Relaxed point defects in NbPO5 (P212121)

Each is one defect in a periodic cell, named by the atoms that it adds and removes. Nearby atoms may have rearranged, and its site needn't be the most stable one. Unless it was free, the lattice is the bulk crystal's, which may come from another functional.

O in place of one P atom (Nb16O81P15, charge -4, atomic moments summing to 0.9 μB), loosely relaxed in r2SCAN:
112
Lattice="10.6385 6.6786 0 10.6385 -6.6786 0 0 6.6786 -11.292" pbc="T T T"
O 13.502 8.155 -11.206
O 12.04 11.129 -11.16
O 8.128 1.503 -11.119
O 8.238 8.106 -11.142
O 2.841 8.216 -11.037
Nb 1.335 6.845 -10.916
Nb 6.729 7.293 -10.656
Nb 11.85 7.345 -10.666
Nb 17.238 7.235 -10.594
O 14.619 3.999 -10.376
O 9.428 3.929 -10.345
O 9.069 10.526 -10.319
O 4.114 3.854 -10.241
O 20.833 6.078 -10.172
O 5.08 6.134 -9.979
O 10.244 6.254 -10.009
O 15.518 6.289 -10.049
O 7.797 5.726 -9.764
O 2.643 5.83 -9.653
O 13.06 5.842 -9.741
P 9.213 5.23 -9.573
P 19.771 5.177 -9.586
P 14.459 5.298 -9.597
O 18.398 5.852 -9.618
P 4.018 5.2 -9.5
O 11.741 1.392 -8.933
O 6.458 1.553 -8.864
O 11.887 8.25 -8.902
O 6.614 8.164 -8.847
O 9.429 4.918 -8.09
O 20.084 4.871 -8.109
O 14.759 4.963 -8.134
O 4.205 4.876 -8.009
P 12.06 1.84 -7.559
P 6.77 1.864 -7.397
O 13.449 2.5 -7.433
P 12.109 8.507 -7.397
P 6.764 8.569 -7.394
O 8.146 2.479 -7.294
O 13.496 9.165 -7.259
O 8.183 9.105 -7.182
O 11.005 2.828 -7.013
O 16.356 2.921 -7.046
O 11.052 9.564 -7.014
O 5.7 2.816 -6.875
O 6.686 0.551 -6.614
O 12.066 0.64 -6.565
O 11.976 7.274 -6.578
Nb 14.584 3.903 -6.471
O 6.572 7.315 -6.525
Nb 9.431 3.907 -6.377
Nb 20.061 3.864 -6.388
Nb 4.042 3.857 -6.316
O 13.094 4.813 -5.937
O 2.468 4.816 -5.81
O 7.775 4.849 -5.812
O 18.453 4.769 -5.813
O 10.458 -1.458 -5.538
O 10.428 5.163 -5.499
O 15.756 5.17 -5.522
O 5.107 5.176 -5.41
Nb 6.683 -0.629 -4.975
Nb 12.032 -0.513 -4.968
O 14.632 2.682 -4.868
Nb 6.706 6.109 -4.931
O 9.299 2.715 -4.77
O 3.985 2.704 -4.684
O 20.121 2.72 -4.735
Nb 12.06 5.983 -4.655
O 8.352 0.439 -4.39
O 8.333 7.217 -4.388
O 13.661 0.479 -4.274
O 13.714 7.104 -4.293
O 10.8 0.857 -4.075
O 5.529 0.849 -4.043
O 16.107 0.877 -3.929
P 4.131 1.419 -3.851
P 9.395 1.441 -3.93
P 14.728 1.505 -3.907
O 10.786 7.426 -3.919
P 9.442 8.125 -3.882
O 12.223 4.8 -3.408
O 12.073 -1.533 -3.25
O 6.768 -1.604 -3.247
O 6.799 5.171 -3.186
O 9.153 1.787 -2.474
O 19.751 1.857 -2.453
O 14.402 2.037 -2.5
O 3.896 1.777 -2.393
P 11.833 -1.864 -1.772
O 10.434 -2.463 -1.653
O 15.638 -2.378 -1.679
P 6.552 -1.854 -1.743
O 10.01 4.459 -1.654
P 6.432 4.764 -1.747
O 15.773 4.271 -1.575
O 12.883 -2.842 -1.301
O 1.581 -0.07 -1.322
O 7.374 3.667 -1.295
O 7.596 -2.809 -1.228
O 11.893 -0.557 -0.986
O 6.641 -0.504 -1.046
O 17.29 -0.655 -0.884
Nb 9.295 3.062 -0.904
O 12.918 4.069 -0.775
Nb 9.351 -3.915 -0.678
Nb 14.599 2.842 -0.689
Nb 3.887 2.744 -0.627
O 10.776 -4.897 -0.174
O 10.844 1.948 -0.248
O 16.138 1.854 -0.221
O 5.513 1.914 -0.125

Nb in place of one O atom (Nb17O79P16, charge +1), loosely relaxed in r2SCAN:
112
Lattice="10.6385 6.6786 0 10.6385 -6.6786 0 0 6.6786 -11.292" pbc="T T T"
O 13.437 8.14 -11.2
O 8.13 8.153 -11.201
O 8.134 1.468 -11.086
Nb 1.237 6.907 -10.765
Nb 6.671 7.178 -10.578
Nb 11.928 7.181 -10.588
Nb 17.159 7.213 -10.592
O 14.43 3.999 -10.408
O 4.05 3.838 -10.331
O 9.396 3.844 -10.286
O 9.254 10.527 -10.321
O 10.243 6.183 -10.056
O 20.743 6.169 -10.135
O 4.992 6.126 -9.964
O 15.492 6.206 -10.012
O 2.524 5.719 -9.762
O 7.812 5.707 -9.773
O 18.315 5.712 -9.732
P 3.918 5.146 -9.552
P 9.23 5.179 -9.551
P 19.728 5.185 -9.586
P 14.437 5.245 -9.511
O 13.052 5.853 -9.526
O 11.857 1.473 -8.961
O 6.473 1.455 -8.836
O 6.594 8.123 -8.847
O 11.884 8.147 -8.831
O 4.071 4.8 -8.067
O 14.757 4.845 -8.078
O 9.465 4.945 -8.06
O 20.027 4.925 -8.107
P 12.087 1.859 -7.534
P 6.778 1.867 -7.397
O 8.143 2.543 -7.368
P 12.086 8.516 -7.359
P 6.824 8.564 -7.403
O 13.44 2.554 -7.307
O 8.203 9.179 -7.295
O 13.496 9.022 -7.111
O 10.989 2.826 -7.034
O 16.366 2.87 -7.02
O 11.055 9.585 -7.017
O 5.688 2.808 -6.913
O 12.054 0.62 -6.604
O 6.794 0.609 -6.526
O 6.718 7.326 -6.515
O 11.792 7.267 -6.49
Nb 9.39 3.839 -6.398
Nb 14.727 3.834 -6.372
Nb 20.064 3.917 -6.408
Nb 4.064 3.885 -6.32
O 2.479 4.786 -5.77
O 7.834 4.829 -5.83
O 18.439 4.778 -5.797
O 13.134 4.793 -5.604
O 10.46 -1.433 -5.548
O 5.176 5.215 -5.527
O 15.781 5.183 -5.532
O 10.472 5.091 -5.316
Nb 12.05 -0.509 -4.98
Nb 6.744 -0.61 -4.942
Nb 6.771 6.111 -4.942
Nb 12.012 6.084 -4.91
O 9.237 2.644 -4.837
O 14.737 2.663 -4.789
O 20.046 2.739 -4.786
O 4.123 2.827 -4.594
O 13.619 7.299 -4.453
O 13.734 0.434 -4.353
O 8.504 7.118 -4.384
O 8.378 0.391 -4.232
O 10.841 0.901 -4.078
O 5.489 0.807 -4.035
O 16.194 0.818 -3.961
P 9.43 1.435 -3.92
P 14.803 1.415 -3.901
P 4.138 1.46 -3.932
P 20.013 1.551 -3.839
O 10.844 7.739 -3.633
O 6.777 -1.608 -3.215
O 12.009 -1.456 -3.218
O 6.816 5.124 -3.225
O 12.169 5.798 -2.783
O 9.235 1.927 -2.486
O 14.475 1.861 -2.477
O 19.471 1.992 -2.488
O 3.77 1.627 -2.422
Nb 1.61 1.222 -1.893
P 11.769 -1.965 -1.801
P 6.526 4.789 -1.763
P 6.479 -1.841 -1.738
O 5.132 4.155 -1.67
O 12.719 -3.186 -1.602
O 10.333 -2.425 -1.637
O 15.734 4.227 -1.613
O 10.506 4.321 -1.515
P 11.863 5.074 -1.361
O 7.599 3.84 -1.265
O 12.953 3.976 -1.229
O 7.535 -2.748 -1.122
O 17.183 -0.596 -0.956
O 6.531 -0.5 -1.006
O 12.111 -0.847 -0.813
Nb 9.138 -3.878 -0.677
Nb 3.986 2.807 -0.663
Nb 9.309 2.835 -0.74
Nb 14.54 2.809 -0.741
O 10.8 -4.916 -0.581
O 10.799 1.797 -0.19
O 16.112 1.839 -0.191
O 5.427 1.864 -0.05
O 2.694 1.478 -0.044

Nb in place of one O atom (Nb17O79P16, charge +3), loosely relaxed in r2SCAN:
112
Lattice="10.6385 6.6786 0 10.6385 -6.6786 0 0 6.6786 -11.292" pbc="T T T"
O 5.454 8.559 -11.27
O 8.148 8.143 -11.164
O 13.468 8.124 -11.197
O 8.191 1.457 -11.097
Nb 1.224 6.936 -10.74
Nb 6.718 7.117 -10.558
Nb 11.932 7.18 -10.597
Nb 17.185 7.219 -10.6
O 4.032 3.812 -10.306
O 9.459 3.791 -10.309
O 14.444 3.966 -10.289
O 9.302 10.557 -10.342
O 10.275 6.148 -10.066
O 20.77 6.209 -10.132
O 5.019 6.092 -9.994
O 15.525 6.178 -10.041
O 2.552 5.768 -9.903
O 7.85 5.64 -9.825
O 18.348 5.727 -9.746
P 3.927 5.141 -9.579
P 9.275 5.126 -9.576
P 19.754 5.196 -9.59
P 14.458 5.283 -9.455
O 13.076 5.874 -9.519
O 11.918 1.467 -9.008
O 6.489 1.435 -8.846
O 6.61 8.03 -8.825
O 11.868 8.148 -8.843
O 3.973 4.879 -8.079
O 9.47 4.904 -8.079
O 20.071 4.947 -8.119
O 14.774 4.934 -8.013
P 12.079 1.854 -7.542
P 6.73 1.868 -7.399
P 12.093 8.532 -7.383
P 6.822 8.556 -7.409
O 8.115 2.511 -7.332
O 13.391 2.617 -7.316
O 8.168 9.235 -7.34
O 10.928 2.766 -7.088
O 16.316 2.837 -7.083
O 13.498 9.045 -7.148
O 5.657 2.86 -6.997
O 11.045 9.57 -7.011
O 12.08 0.6 -6.644
O 6.685 0.637 -6.498
O 11.849 7.272 -6.495
O 6.749 7.366 -6.461
Nb 9.345 3.811 -6.416
Nb 14.748 3.817 -6.365
Nb 20.061 3.92 -6.425
Nb 4.043 3.914 -6.348
O 2.461 4.774 -5.755
O 7.827 4.832 -5.85
O 18.444 4.83 -5.825
O 5.169 5.228 -5.556
O 10.453 -1.442 -5.548
O 13.177 4.892 -5.531
O 15.81 5.099 -5.501
O 10.464 5.087 -5.313
Nb 12.036 -0.512 -4.976
Nb 6.742 -0.609 -4.934
Nb 6.76 6.108 -4.931
Nb 11.962 6.099 -4.939
O 14.716 2.627 -4.812
O 9.24 2.677 -4.813
O 19.973 2.718 -4.833
O 4.139 2.816 -4.636
O 13.711 0.416 -4.329
O 8.496 7.081 -4.343
O 8.332 0.438 -4.241
O 2.748 0.79 -4.133
O 10.814 0.892 -4.105
O 5.333 0.694 -4.041
O 16.176 0.795 -3.949
P 9.416 1.449 -3.92
P 14.786 1.394 -3.897
P 4.095 1.513 -3.88
P 19.978 1.558 -3.855
O 10.821 7.796 -3.644
O 6.808 -1.628 -3.21
O 11.986 -1.472 -3.218
O 6.784 5.074 -3.234
O 12.145 5.856 -2.647
O 9.235 1.906 -2.473
O 14.474 1.871 -2.477
O 19.422 2.039 -2.521
O 3.846 1.767 -2.354
Nb 1.719 1.216 -2.008
P 11.8 -1.972 -1.793
P 6.552 4.797 -1.755
P 6.487 -1.838 -1.738
O 12.752 -3.181 -1.577
O 10.373 -2.473 -1.6
O 15.765 -2.478 -1.59
O 15.749 4.226 -1.589
O 10.484 4.293 -1.533
O 7.589 3.816 -1.253
P 11.829 5.014 -1.289
O 12.949 3.958 -1.196
O 7.55 -2.745 -1.094
O 17.239 -0.575 -0.979
O 6.553 -0.49 -1.019
O 10.81 -5.089 -0.773
O 12.128 -0.841 -0.818
Nb 9.124 -3.876 -0.726
Nb 9.303 2.809 -0.734
Nb 14.548 2.787 -0.74
Nb 4.073 2.883 -0.558
O 2.712 1.446 -0.198
O 10.814 1.794 -0.194
O 16.148 1.847 -0.195

Nb in place of one O atom (Nb17O79P16, charge +5), loosely relaxed in r2SCAN:
112
Lattice="10.6385 6.6786 0 10.6385 -6.6786 0 0 6.6786 -11.292" pbc="T T T"
O 2.814 8.162 -11.192
O 16.173 8.536 -11.233
O 8.174 1.455 -11.084
Nb 11.938 0.511 -10.562
Nb 6.534 7.234 -10.645
Nb 17.419 7.048 -10.488
O 3.801 4.007 -10.355
O 9.277 10.397 -10.427
O 9.319 3.86 -10.259
O 14.444 3.925 -10.309
Nb 11.825 7.207 -10.342
O 20.945 6.014 -10.115
O 10.286 6.138 -10.051
O 15.634 6.118 -10.119
O 4.938 6.19 -10.046
O 7.818 5.832 -9.811
O 18.504 5.604 -9.709
O 13.171 5.982 -9.736
P 19.919 5.039 -9.599
P 14.545 5.239 -9.56
P 9.145 5.177 -9.526
P 3.86 5.295 -9.467
O 2.497 5.933 -9.485
O 11.819 1.524 -8.892
O 6.573 8.177 -8.916
O 11.743 8.333 -8.845
O 6.655 1.219 -8.74
O 20.179 4.653 -8.171
O 4.223 4.868 -8.071
O 14.732 5.032 -8.071
O 9.396 5.007 -8.046
P 12.148 2.001 -7.471
P 6.836 1.87 -7.366
O 8.135 2.641 -7.355
O 13.518 2.62 -7.392
P 6.683 8.541 -7.428
O 2.758 2.583 -7.282
P 12.044 8.607 -7.313
O 8.085 9.117 -7.226
O 5.63 2.746 -7.105
O 11.049 2.971 -7.074
O 16.265 2.872 -7.037
O 10.934 9.451 -6.778
O 12.059 7.233 -6.666
O 6.538 7.278 -6.582
O 12.097 0.768 -6.543
Nb 4.124 3.832 -6.372
Nb 19.86 3.832 -6.378
Nb 9.423 3.884 -6.359
Nb 14.71 4.006 -6.356
O 6.88 0.759 -6.32
O 18.429 4.929 -5.867
O 2.592 4.958 -5.761
O 10.411 -1.416 -5.727
O 7.866 4.886 -5.7
O 13.128 4.87 -5.745
O 5.243 5.048 -5.556
O 10.469 5.182 -5.478
O 15.855 5.212 -5.479
Nb 11.916 -0.587 -5.147
Nb 6.71 6.125 -4.97
Nb 11.998 6.197 -4.959
O 9.461 2.568 -4.867
Nb 6.785 -0.484 -4.806
O 4.081 2.687 -4.769
O 14.526 2.755 -4.705
O 19.844 2.89 -4.657
O 13.621 7.203 -4.299
O 8.158 7.352 -4.273
P 9.809 1.188 -4.214
O 10.682 7.606 -4.198
O 15.564 0.533 -4.132
O 8.458 0.463 -3.982
O 5.466 0.776 -3.928
O 12.96 0.94 -3.851
P 4.1 1.45 -3.872
P 14.487 1.509 -3.873
P 19.978 1.561 -3.902
O 11.836 -1.499 -3.342
O 6.831 -1.655 -3.207
O 6.685 5.202 -3.224
O 11.963 5.317 -3.186
O 10.353 1.714 -2.682
O 3.858 1.906 -2.433
O 19.872 1.905 -2.412
O 14.387 1.822 -2.327
P 11.807 -1.816 -1.855
Nb 12.251 1.544 -1.914
P 6.527 4.801 -1.778
P 11.728 4.815 -1.789
P 6.561 -1.912 -1.736
O 12.633 3.509 -1.695
O 15.782 4.125 -1.623
O 10.301 4.351 -1.583
O 15.786 -2.424 -1.499
O 7.604 3.709 -1.498
O 12.942 -2.698 -1.398
O 10.46 -2.352 -1.43
O 7.592 -2.855 -1.163
O 12.018 -0.381 -1.178
O 6.51 -0.592 -0.987
O 17.453 -0.662 -0.904
Nb 9.174 2.792 -0.807
O 12.205 5.818 -0.771
Nb 9.295 -3.89 -0.668
Nb 3.884 2.832 -0.715
Nb 14.813 2.84 -0.521
O 10.928 1.806 -0.324
O 10.811 -4.926 -0.199
O 8.195 1.375 -0.15
O 13.321 1.509 -0.144
O 5.491 1.912 -0.14

Nb in place of one O atom (Nb17O79P16, charge +7), loosely relaxed in r2SCAN:
112
Lattice="10.6385 6.6786 0 10.6385 -6.6786 0 0 6.6786 -11.292" pbc="T T T"
O 16.161 8.553 -11.224
O 8.169 1.465 -11.129
O 2.85 8.139 -11.136
O 8.219 8.131 -11.145
Nb 6.514 7.215 -10.591
Nb 11.974 0.51 -10.537
Nb 17.423 7.07 -10.507
Nb 11.83 7.208 -10.448
O 9.392 3.86 -10.321
O 14.538 3.918 -10.321
O 3.693 3.967 -10.341
O 10.231 6.194 -10.262
O 4.913 6.123 -10.146
O 20.928 6.104 -10.076
O 15.621 6.161 -10.024
O 9.4 10.444 -10.03
O 7.783 5.751 -9.85
O 13.133 5.947 -9.883
P 9.166 5.205 -9.675
O 18.501 5.647 -9.664
P 14.52 5.238 -9.59
P 3.854 5.261 -9.474
P 19.939 5.211 -9.398
O 2.508 5.934 -9.41
O 11.75 8.261 -8.902
O 6.673 1.289 -8.769
O 11.724 1.452 -8.81
O 6.522 8.073 -8.821
O 9.506 5.119 -8.182
O 4.34 4.823 -8.115
O 14.522 4.998 -8.086
O 20.192 5.031 -7.931
P 6.932 1.828 -7.368
P 12 1.914 -7.385
P 17.323 1.929 -7.39
O 8.229 2.609 -7.368
P 12.067 8.623 -7.374
O 13.446 9.234 -7.389
O 13.417 2.479 -7.307
O 8.073 9.254 -7.298
O 16.229 2.944 -7.093
O 5.748 2.722 -6.988
O 10.977 2.967 -6.996
O 10.961 9.525 -6.9
O 12.067 7.278 -6.654
Nb 9.382 4.086 -6.551
O 6.982 0.677 -6.377
O 11.878 0.756 -6.376
Nb 4.209 3.765 -6.434
Nb 14.549 3.892 -6.449
O 6.573 7.432 -6.414
Nb 19.885 3.875 -6.309
O 2.52 4.85 -6.032
O 7.772 4.915 -5.893
O 18.404 4.874 -5.778
O 13.059 4.773 -5.693
O 15.706 5.233 -5.555
O 5.155 5.081 -5.515
O 10.421 5.253 -5.537
O 10.391 -1.424 -5.399
Nb 12.068 -0.757 -5.117
Nb 11.996 6.221 -4.954
Nb 6.55 -0.592 -4.91
Nb 6.693 6.108 -4.936
O 3.944 2.692 -4.798
O 14.627 2.664 -4.772
O 9.213 2.78 -4.777
O 19.792 2.78 -4.705
O 13.639 7.135 -4.289
O 8.253 7.182 -4.24
O 10.748 7.639 -4.217
O 15.756 0.545 -3.97
O 5.466 0.871 -4.008
P 9.384 1.532 -4.041
O 8.411 0.451 -3.939
O 13.144 0.808 -3.868
P 4.069 1.467 -3.889
P 14.614 1.478 -3.865
P 9.36 8.165 -3.913
O 12.147 -1.664 -3.347
O 10.661 1.395 -3.256
O 6.727 -1.617 -3.234
O 6.807 5.081 -3.223
O 11.781 5.375 -3.168
O 3.826 1.895 -2.443
O 19.897 1.855 -2.432
O 14.432 1.9 -2.349
Nb 12.35 1.531 -2.001
P 11.893 -1.869 -1.859
O 12.55 3.495 -1.858
P 6.559 4.765 -1.76
P 11.648 4.809 -1.784
P 6.626 -1.837 -1.734
O 15.808 -2.473 -1.553
O 10.509 -2.378 -1.549
O 15.837 4.225 -1.491
O 10.239 4.304 -1.49
O 12.048 -0.382 -1.272
O 7.623 3.711 -1.307
O 7.671 -2.806 -1.241
O 12.966 -2.719 -1.235
O 6.65 -0.503 -1.016
O 17.397 -0.659 -0.906
Nb 9.341 -3.912 -0.721
Nb 3.926 2.808 -0.714
O 12.178 5.752 -0.73
O 10.838 1.788 -0.59
Nb 14.848 2.895 -0.529
Nb 9.159 2.93 -0.402
O 10.848 -4.928 -0.2
O 13.281 1.545 -0.214
O 5.526 1.9 -0.132

Nb in place of one O atom (Nb17O79P16, charge +2, atomic moments summing to 0.9 μB), loosely relaxed in r2SCAN:
112
Lattice="10.6385 6.6786 0 10.6385 -6.6786 0 0 6.6786 -11.292" pbc="T T T"
O 5.47 8.549 -11.275
O 8.16 8.135 -11.168
O 13.462 8.143 -11.19
O 8.176 1.465 -11.077
Nb 1.235 6.928 -10.798
Nb 6.714 7.13 -10.568
Nb 11.938 7.181 -10.593
Nb 17.185 7.219 -10.608
O 4.046 3.813 -10.309
O 9.452 3.795 -10.292
O 14.462 3.957 -10.276
O 9.275 10.542 -10.333
O 20.768 6.186 -10.165
O 10.279 6.146 -10.063
O 5.03 6.089 -9.983
O 15.53 6.176 -10.037
O 2.559 5.76 -9.911
O 7.851 5.653 -9.811
O 18.346 5.729 -9.734
P 3.926 5.144 -9.581
P 9.271 5.133 -9.569
P 19.755 5.197 -9.597
P 14.465 5.271 -9.462
O 13.083 5.869 -9.534
O 11.892 1.46 -9
O 6.479 1.435 -8.845
O 6.609 8.043 -8.828
O 11.869 8.13 -8.825
O 3.973 4.87 -8.08
O 9.475 4.911 -8.072
O 20.08 4.943 -8.124
O 14.766 4.943 -8.008
P 12.07 1.847 -7.553
P 6.729 1.867 -7.404
P 12.089 8.514 -7.364
P 6.809 8.559 -7.408
O 8.116 2.509 -7.338
O 13.381 2.619 -7.317
O 8.161 9.231 -7.329
O 10.924 2.758 -7.065
O 16.308 2.841 -7.081
O 13.493 9.04 -7.138
O 5.661 2.865 -7.001
O 11.04 9.558 -7.004
O 12.087 0.6 -6.637
O 6.685 0.639 -6.498
O 11.85 7.264 -6.47
O 6.731 7.362 -6.467
Nb 9.346 3.811 -6.415
Nb 14.726 3.823 -6.367
Nb 20.058 3.917 -6.428
Nb 4.042 3.909 -6.349
O 7.819 4.831 -5.852
O 2.458 4.768 -5.752
O 18.444 4.83 -5.834
O 10.451 -1.444 -5.552
O 5.158 5.232 -5.559
O 13.172 4.874 -5.527
O 15.808 5.1 -5.501
O 10.46 5.08 -5.324
Nb 12.035 -0.512 -4.981
Nb 6.737 -0.613 -4.934
Nb 6.753 6.103 -4.931
Nb 11.957 6.081 -4.895
O 14.713 2.623 -4.815
O 9.219 2.681 -4.806
O 19.973 2.721 -4.826
O 4.165 2.812 -4.648
O 13.71 0.414 -4.328
O 8.469 7.091 -4.35
O 8.336 0.43 -4.246
O 2.774 0.791 -4.143
O 10.813 0.904 -4.124
O 5.355 0.696 -4.041
O 16.172 0.795 -3.946
P 9.412 1.449 -3.922
P 14.783 1.395 -3.897
P 4.115 1.515 -3.876
P 19.979 1.549 -3.857
O 10.807 7.748 -3.672
O 6.813 -1.629 -3.214
O 11.978 -1.456 -3.22
O 6.771 5.074 -3.234
O 12.097 5.78 -2.753
O 9.242 1.894 -2.471
O 14.466 1.872 -2.48
O 19.447 2.024 -2.512
O 3.887 1.797 -2.362
Nb 1.711 1.272 -2.031
P 11.797 -1.961 -1.793
P 6.506 -1.847 -1.736
P 6.542 4.794 -1.75
O 12.76 -3.159 -1.589
O 15.765 -2.463 -1.565
O 10.369 -2.446 -1.594
O 15.762 4.222 -1.592
O 10.493 4.28 -1.514
P 11.839 5.039 -1.351
O 7.594 3.815 -1.266
O 12.962 3.98 -1.217
O 7.565 -2.747 -1.102
O 17.265 -0.572 -0.981
O 6.561 -0.495 -1.021
O 12.133 -0.823 -0.824
O 10.804 -5.017 -0.682
Nb 9.161 -3.894 -0.704
Nb 9.305 2.813 -0.732
Nb 14.548 2.803 -0.744
Nb 4.052 2.844 -0.557
O 10.816 1.795 -0.183
O 16.137 1.838 -0.205
O 2.707 1.502 -0.114

Nb in place of one O atom (Nb17O79P16, charge +4, atomic moments summing to 0.9 μB), loosely relaxed in r2SCAN:
112
Lattice="10.6385 6.6786 0 10.6385 -6.6786 0 0 6.6786 -11.292" pbc="T T T"
O 5.434 8.534 -11.27
O 13.46 8.13 -11.207
O 8.143 8.161 -11.17
O 8.199 1.439 -11.099
Nb 11.853 0.386 -10.581
Nb 6.74 7.11 -10.555
Nb 11.934 7.18 -10.588
Nb 17.165 7.212 -10.605
O 3.979 3.847 -10.313
O 9.469 3.774 -10.314
O 14.401 3.925 -10.29
O 9.328 10.551 -10.328
O 10.281 6.138 -10.066
O 15.536 6.122 -10.063
O 20.835 6.189 -10.097
O 4.988 6.119 -10.01
O 7.856 5.625 -9.835
O 18.385 5.742 -9.763
O 2.504 5.813 -9.836
P 9.282 5.111 -9.581
P 3.903 5.172 -9.58
P 19.768 5.18 -9.578
P 14.454 5.254 -9.463
O 13.085 5.875 -9.523
O 11.902 1.491 -8.961
O 6.483 1.407 -8.844
O 6.619 8.011 -8.82
O 11.875 8.161 -8.85
O 3.964 4.901 -8.083
O 9.47 4.889 -8.084
O 20.086 4.96 -8.108
O 14.775 4.911 -8.022
P 6.725 1.863 -7.404
P 12.085 1.881 -7.449
P 12.094 8.529 -7.384
P 6.835 8.555 -7.41
O 8.177 9.243 -7.358
O 8.111 2.506 -7.345
O 13.406 2.612 -7.311
O 16.329 2.836 -7.086
O 13.497 9.048 -7.14
O 10.93 2.778 -7.05
O 5.652 2.865 -7.02
O 11.042 9.559 -6.999
O 12.081 0.587 -6.638
O 6.682 0.646 -6.484
O 11.848 7.255 -6.519
Nb 9.301 3.826 -6.409
Nb 14.783 3.826 -6.356
Nb 4.045 3.922 -6.372
Nb 20.064 3.913 -6.424
O 6.767 7.377 -6.446
O 7.803 4.831 -5.846
O 18.45 4.841 -5.836
O 2.463 4.768 -5.745
O 5.158 5.251 -5.576
O 10.457 -1.456 -5.533
O 13.185 4.889 -5.541
O 15.826 5.1 -5.496
O 10.455 5.088 -5.32
Nb 12.037 -0.532 -4.95
Nb 11.958 6.083 -4.964
Nb 6.768 -0.604 -4.928
Nb 6.728 6.118 -4.92
O 14.714 2.625 -4.814
O 9.233 2.679 -4.818
O 19.919 2.72 -4.834
O 4.198 2.85 -4.639
O 13.702 0.418 -4.317
O 8.486 7.061 -4.335
O 8.336 0.444 -4.224
O 2.726 0.877 -4.201
O 5.318 0.676 -4.052
O 10.818 0.893 -4.115
O 16.166 0.799 -3.938
P 14.776 1.402 -3.89
P 4.111 1.533 -3.921
P 9.425 1.457 -3.922
P 19.947 1.554 -3.867
O 10.805 7.818 -3.684
O 6.827 -1.637 -3.208
O 11.983 -1.487 -3.204
O 6.743 5.059 -3.233
O 12.157 5.904 -2.677
O 9.26 1.928 -2.476
O 14.467 1.884 -2.473
O 19.423 2.018 -2.515
O 3.818 1.763 -2.389
Nb 1.722 1.301 -2.188
P 11.804 -1.984 -1.778
P 6.498 -1.845 -1.739
P 6.545 4.785 -1.749
O 12.764 -3.196 -1.576
O 10.391 -2.525 -1.592
O 15.763 -2.519 -1.558
O 15.765 4.215 -1.585
O 10.505 4.345 -1.5
O 7.599 3.823 -1.251
P 11.854 5.073 -1.296
O 12.958 4.001 -1.207
O 7.562 -2.762 -1.089
O 17.214 -0.582 -0.982
O 6.574 -0.503 -1.014
O 10.866 -5.198 -0.784
O 12.129 -0.861 -0.803
Nb 9.105 -3.896 -0.729
Nb 9.325 2.824 -0.741
Nb 14.533 2.806 -0.739
Nb 4.063 2.851 -0.558
O 2.683 1.317 -0.271
O 10.813 1.789 -0.199
O 16.135 1.855 -0.169

Nb in place of one O atom (Nb17O79P16, charge +6, atomic moments summing to 0.6 μB), loosely relaxed in r2SCAN:
112
Lattice="10.6385 6.6786 0 10.6385 -6.6786 0 0 6.6786 -11.292" pbc="T T T"
O 2.833 8.139 -11.177
O 8.198 8.107 -11.226
O 16.117 8.563 -11.244
O 8.147 1.49 -11.103
Nb 11.949 0.529 -10.565
Nb 6.514 7.225 -10.598
Nb 17.373 7.099 -10.527
O 3.722 4.015 -10.369
Nb 11.83 7.21 -10.419
O 9.362 3.877 -10.313
O 14.487 3.907 -10.302
O 10.236 6.188 -10.168
O 15.6 6.143 -10.093
O 20.916 6.1 -10.08
O 4.893 6.186 -10.08
O 9.347 10.444 -10.115
O 7.782 5.783 -9.816
O 13.125 5.938 -9.813
O 18.472 5.661 -9.712
P 9.152 5.201 -9.609
P 14.516 5.235 -9.579
P 19.9 5.197 -9.45
P 3.829 5.291 -9.47
O 2.47 5.935 -9.43
O 11.781 1.524 -8.869
O 11.757 8.273 -8.874
O 6.62 1.267 -8.765
O 6.543 8.126 -8.849
O 4.279 4.827 -8.106
O 9.461 5.049 -8.126
O 14.631 5.024 -8.076
O 20.137 4.971 -7.986
P 6.926 1.832 -7.383
P 17.346 1.908 -7.394
P 12.093 1.953 -7.436
O 8.233 2.586 -7.413
O 13.486 2.553 -7.351
P 12.075 8.623 -7.354
O 13.462 9.215 -7.367
O 8.103 9.211 -7.276
O 5.762 2.751 -7.007
O 11.032 2.949 -7
O 16.272 2.922 -7.043
O 10.986 9.551 -6.891
O 12.048 7.292 -6.617
O 12.027 0.726 -6.501
Nb 9.407 3.989 -6.461
O 6.591 7.369 -6.475
O 6.964 0.693 -6.373
Nb 4.208 3.764 -6.429
Nb 14.638 3.952 -6.405
Nb 19.9 3.865 -6.322
O 2.534 4.827 -5.961
O 7.795 4.87 -5.83
O 18.425 4.872 -5.77
O 13.099 4.824 -5.721
O 10.399 -1.411 -5.488
O 5.165 5.082 -5.531
O 10.44 5.241 -5.528
O 15.786 5.234 -5.513
Nb 12.058 -0.711 -5.155
Nb 6.663 -0.546 -4.855
Nb 6.7 6.097 -4.95
Nb 12.001 6.199 -4.936
O 3.993 2.674 -4.803
O 9.307 2.713 -4.829
O 14.584 2.696 -4.751
O 19.856 2.781 -4.703
P 9.596 1.33 -4.287
O 8.231 7.215 -4.255
O 13.63 7.152 -4.258
O 10.735 7.589 -4.134
O 15.721 0.559 -4.03
O 5.468 0.837 -3.978
O 8.412 0.477 -3.935
O 13.099 0.812 -3.909
P 4.083 1.459 -3.878
P 14.571 1.477 -3.881
P 9.357 8.166 -3.893
O 12.048 -1.6 -3.356
O 6.767 -1.621 -3.206
O 6.769 5.093 -3.227
O 11.866 5.271 -3.184
O 10.619 1.525 -3.077
O 14.379 1.848 -2.356
O 3.854 1.923 -2.442
O 19.842 1.878 -2.422
Nb 12.275 1.508 -2.006
P 11.856 -1.857 -1.868
P 6.54 4.8 -1.758
P 11.696 4.775 -1.774
P 6.566 -1.871 -1.722
O 12.626 3.489 -1.709
O 15.78 4.178 -1.568
O 10.477 -2.37 -1.532
O 15.791 -2.431 -1.515
O 10.279 4.273 -1.515
O 12.944 -2.724 -1.293
O 7.608 3.76 -1.299
O 7.607 -2.827 -1.191
O 12.035 -0.391 -1.239
O 6.551 -0.549 -0.977
O 17.391 -0.602 -0.942
O 12.16 5.795 -0.762
Nb 9.301 -3.889 -0.703
Nb 3.915 2.825 -0.708
O 10.852 1.781 -0.504
Nb 9.154 2.905 -0.482
Nb 14.764 2.881 -0.545
O 10.816 -4.918 -0.212
O 13.28 1.513 -0.169
O 5.509 1.914 -0.131
